Relaxed structures from a DFT study of one Ta atom on free-standing pristine monolayer 1H-WS2

They can include metastable forms and reference structures, such as a clean host or a free molecule. Learned potentials proposed many of the starting structures, and made any amorphous part.

A slab (S54TaW27, net moment 3 μB), relaxed in r2SCAN+rVV10:
82
Lattice="14.2655 8.2362 0 -14.2655 8.2362 0 0 0 17" pbc="T T F"
S -1.574 0.989 5.931
S 7.883 6.364 5.909
S 11.06 6.411 5.879
S 0.114 14.59 5.87
S 1.609 0.932 5.966
S -6.321 3.657 5.994
S -3.154 3.679 5.995
S 0.022 3.659 5.995
S 3.181 3.665 5.979
S -11.037 6.404 5.96
S -7.885 6.411 5.987
S -4.731 6.412 6.002
S -1.571 6.409 6.002
S 1.589 6.409 5.987
S 4.748 6.401 5.964
S 3.186 9.149 5.972
S -9.481 9.155 5.979
S -6.306 9.163 5.993
S -3.153 9.161 5.998
S 0.004 9.159 5.987
S 6.359 9.165 5.963
S 9.525 9.196 5.955
S -7.909 11.887 5.974
S -4.7 11.922 5.993
S -1.609 11.919 5.98
S 1.62 11.878 5.958
S 4.789 11.9 5.972
W 9.471 7.334 7.446
Ta -1.518 15.53 7.39
W -3.163 1.848 7.545
W 0.028 1.815 7.541
W 4.77 4.576 7.535
W -12.632 7.321 7.505
W -9.477 7.322 7.541
W 3.182 7.322 7.54
W 6.342 7.322 7.509
W -11.072 10.069 7.539
W -7.901 10.071 7.547
W 1.606 10.067 7.536
W 4.773 10.068 7.534
W 7.935 10.05 7.543
W -6.321 12.819 7.525
W 0.025 12.805 7.505
W 3.198 12.81 7.525
W -3.141 12.915 7.549
W -7.903 4.579 7.55
W -4.737 4.578 7.564
W -1.566 4.574 7.564
W 1.603 4.58 7.553
W -6.314 7.332 7.56
W -3.15 7.332 7.565
W 0.014 7.331 7.556
W -4.728 10.09 7.558
W -1.575 10.092 7.551
S 0.027 3.647 9.114
S -3.154 3.668 9.125
S 3.195 3.661 9.107
S -11.071 6.404 9.089
S -7.903 6.411 9.115
S -4.736 6.413 9.127
S -1.562 6.412 9.125
S 1.604 6.414 9.114
S 4.775 6.408 9.093
S 7.934 6.41 9.059
S -12.647 9.133 9.093
S 6.342 9.137 9.094
S -9.488 9.153 9.105
S -6.315 9.173 9.12
S -3.148 9.175 9.123
S 0.016 9.174 9.111
S 3.188 9.154 9.099
S -7.902 11.906 9.098
S 1.603 11.902 9.085
S 4.769 11.896 9.101
S 7.936 11.886 9.113
S -4.716 11.959 9.098
S -1.572 11.96 9.092
S 0.043 14.624 9.054
S 12.659 9.147 9.175
S 9.556 9.153 9.174
W 11.108 7.286 9.475
S -3.203 14.17 11.13

A slab (S54TaW27, net moment 5 μB), relaxed in r2SCAN+rVV10:
82
Lattice="14.2655 8.2362 0 -14.2655 8.2362 0 0 0 17" pbc="T T F"
S -1.603 1.365 6.674
S 10.807 6.24 6.727
S 0.381 14.403 6.673
S 1.554 0.897 7.009
S -6.337 3.672 6.985
S -3.203 3.749 6.989
S 0.023 3.746 6.98
S 3.167 3.656 6.982
S 6.328 3.654 6.984
S -11.01 6.384 6.98
S -7.904 6.404 6.99
S -4.757 6.44 6.987
S -1.584 6.442 6.983
S 1.594 6.425 6.991
S 4.749 6.395 6.987
S 7.881 6.405 6.988
S 0.011 9.149 6.985
S 3.198 9.133 6.987
S 6.345 9.147 6.984
S -9.516 9.152 6.982
S -6.353 9.152 6.987
S -3.171 9.158 6.984
S 9.505 9.173 6.986
S 1.645 11.824 6.989
S -4.778 11.86 6.988
S -1.569 11.882 6.987
S 4.787 11.88 6.982
Ta 12.761 7.368 7.267
W 3.161 1.825 8.541
W -3.179 1.901 8.527
W -0.054 1.919 8.528
W -1.582 4.627 8.548
W 7.909 4.567 8.546
W 9.49 7.32 8.529
W -1.579 10.063 8.546
W 7.925 10.074 8.545
W -3.181 12.796 8.529
W 0.057 12.77 8.527
W 3.216 12.789 8.548
W 1.636 15.467 8.528
W -7.912 4.573 8.554
W -4.77 4.621 8.553
W 1.599 4.6 8.552
W 4.749 4.567 8.552
W -9.482 7.321 8.552
W -6.338 7.333 8.557
W -3.168 7.342 8.555
W 0.004 7.334 8.555
W 3.182 7.317 8.557
W 6.324 7.317 8.551
W 1.616 10.031 8.553
W -7.936 10.066 8.552
W -4.766 10.055 8.551
W 4.774 10.058 8.554
W 12.754 7.364 9.639
S 1.547 0.893 10.051
S 3.166 3.647 10.114
S -6.334 3.664 10.118
S -3.195 3.724 10.101
S 0.015 3.721 10.111
S 6.333 3.657 10.117
S -11.035 6.39 10.11
S -7.909 6.405 10.121
S -4.755 6.436 10.125
S -1.584 6.435 10.124
S 1.592 6.42 10.121
S 4.754 6.393 10.121
S 7.903 6.41 10.099
S 3.196 9.137 10.125
S 6.353 9.147 10.117
S -9.524 9.155 10.114
S -6.352 9.158 10.121
S -3.167 9.165 10.118
S 0.006 9.156 10.118
S 9.518 9.166 10.081
S 1.627 11.844 10.101
S -4.763 11.877 10.099
S -1.569 11.897 10.081
S 4.781 11.884 10.123
S -1.599 1.287 10.326
S 10.865 6.273 10.279
S 0.315 14.445 10.327

A slab (S54TaW27, net moment 3 μB), relaxed in r2SCAN+rVV10:
82
Lattice="14.2655 8.2362 0 -14.2655 8.2362 0 0 0 17" pbc="T T F"
S -1.771 1.612 6.582
S 0.513 14.129 6.576
S 1.453 0.842 6.892
Ta -0.832 15.989 6.888
S 3.15 3.671 7.029
S -0.015 3.834 7.023
S -9.512 9.13 7.029
S 3.311 14.545 7.024
S 6.351 3.667 7.08
S -3.272 3.813 7.134
S -7.89 6.384 7.115
S -4.77 6.447 7.148
S 1.583 6.449 7.115
S 4.757 6.405 7.106
S 7.955 6.419 7.138
S -1.611 6.472 7.127
S 0.003 9.143 7.15
S 3.197 9.118 7.148
S 6.346 9.14 7.14
S -6.34 9.154 7.106
S -3.177 9.162 7.141
S 9.479 9.156 7.126
S 1.667 11.731 7.133
S 4.8 11.842 7.126
S -4.729 11.917 7.139
S -1.598 11.868 7.126
S -6.346 3.668 7.15
S 11.265 6.504 7.273
W 3.11 1.796 8.526
W -0.133 1.948 8.454
W 1.617 15.385 8.453
W -3.197 1.909 8.612
W 1.579 4.587 8.626
W 4.737 4.551 8.629
W -9.504 7.311 8.626
W -7.956 10.064 8.629
W 0.056 12.75 8.611
W -4.8 4.635 8.728
W -1.604 4.638 8.661
W 7.921 4.574 8.676
W -6.355 7.343 8.695
W -3.186 7.35 8.716
W -0.009 7.325 8.704
W 3.182 7.298 8.695
W 6.336 7.302 8.687
W 9.513 7.345 8.731
W 1.614 9.998 8.728
W 4.772 10.039 8.715
W -4.774 10.073 8.687
W -1.586 10.061 8.706
W 7.92 10.069 8.706
W -3.149 12.804 8.732
W 3.214 12.764 8.66
W 6.339 12.803 8.704
W -1.637 15.524 9.116
S 1.467 0.847 9.967
S 3.134 3.574 10.146
S -9.603 9.164 10.146
S -1.585 1.095 10.225
S 6.306 3.641 10.205
S -3.186 3.697 10.23
S -0.005 3.652 10.167
S 4.753 6.346 10.236
S -7.956 6.426 10.241
S 1.587 6.37 10.241
S -6.394 9.18 10.236
S 9.533 9.192 10.248
S -1.538 11.897 10.248
S 1.609 11.865 10.229
S 0.158 14.55 10.226
S 3.159 14.642 10.165
S -1.596 6.418 10.269
S 7.901 6.394 10.253
S -4.783 6.456 10.289
S -0.009 9.134 10.284
S 3.199 9.103 10.288
S 6.352 9.12 10.27
S -3.192 9.178 10.27
S -4.778 11.883 10.254
S 4.76 11.882 10.269
S 7.906 11.898 10.284
S 10.914 6.304 10.424

A slab (S54TaW27, net moment 1 μB), relaxed in r2SCAN+rVV10:
82
Lattice="14.2655 8.2362 0 -14.2655 8.2362 0 0 0 17" pbc="T T F"
S 3.175 3.666 6.33
S 6.347 3.664 6.324
S -7.927 6.404 6.348
S 1.584 6.425 6.336
S 4.76 6.415 6.324
S -9.498 9.145 6.337
S -6.329 9.141 6.331
S -3.163 9.147 6.346
S -0.005 9.155 6.347
S 3.165 9.171 6.331
S 6.344 9.161 6.339
S -4.748 11.898 6.338
S 4.753 11.91 6.347
S -3.167 3.622 6.439
S -6.326 3.668 6.369
S -0.016 3.701 6.379
S -4.748 6.388 6.366
S -1.596 6.39 6.376
S 7.943 6.419 6.351
S 11.114 6.429 6.413
S -12.657 9.122 6.38
S 9.539 9.16 6.414
S -1.574 11.909 6.368
S 1.572 11.916 6.365
S 3.148 14.646 6.377
S -0.034 14.668 6.437
S -1.532 0.948 6.613
W -7.928 4.58 7.918
W 1.609 4.607 7.907
W 4.764 4.583 7.89
W 7.923 4.574 7.898
W -9.504 7.323 7.916
W -6.34 7.321 7.911
W -3.176 7.33 7.926
W 0.003 7.33 7.915
W 3.178 7.34 7.889
W 6.335 7.324 7.898
W -11.06 10.076 7.909
W -7.909 10.068 7.89
W -4.755 10.063 7.899
W -1.585 10.066 7.916
W 1.583 10.071 7.91
W 4.75 10.074 7.9
W 7.902 10.069 7.927
W -3.182 12.794 7.926
W 3.172 12.807 7.926
W 0.171 1.934 7.971
W -4.759 4.58 7.958
W -1.602 4.587 7.969
W 9.495 7.314 7.958
W -0.001 12.81 7.957
W 1.582 15.541 7.969
W 11.04 10.066 8.057
W -1.615 15.511 8.055
S 3.2 3.681 9.467
S 6.342 3.661 9.454
S -11.066 6.388 9.497
S -7.923 6.411 9.478
S -4.766 6.427 9.495
S -1.588 6.447 9.497
S 1.612 6.441 9.465
S 4.754 6.411 9.454
S 7.891 6.388 9.48
S 6.31 9.146 9.471
S 9.396 9.14 9.539
S -9.471 9.161 9.466
S -6.337 9.155 9.464
S -3.177 9.162 9.478
S 0.003 9.156 9.477
S 3.173 9.157 9.463
S -4.777 11.877 9.47
S -1.596 11.877 9.496
S 1.596 11.881 9.494
S 4.758 11.89 9.478
S 7.901 11.901 9.497
S -3.239 14.551 9.538
S -3.19 3.69 9.564
S 0.034 3.802 9.565
S -12.55 9.117 9.566
S 0.012 14.612 9.563
S 12.212 8.88 9.949
Ta -0.216 1.716 10.676
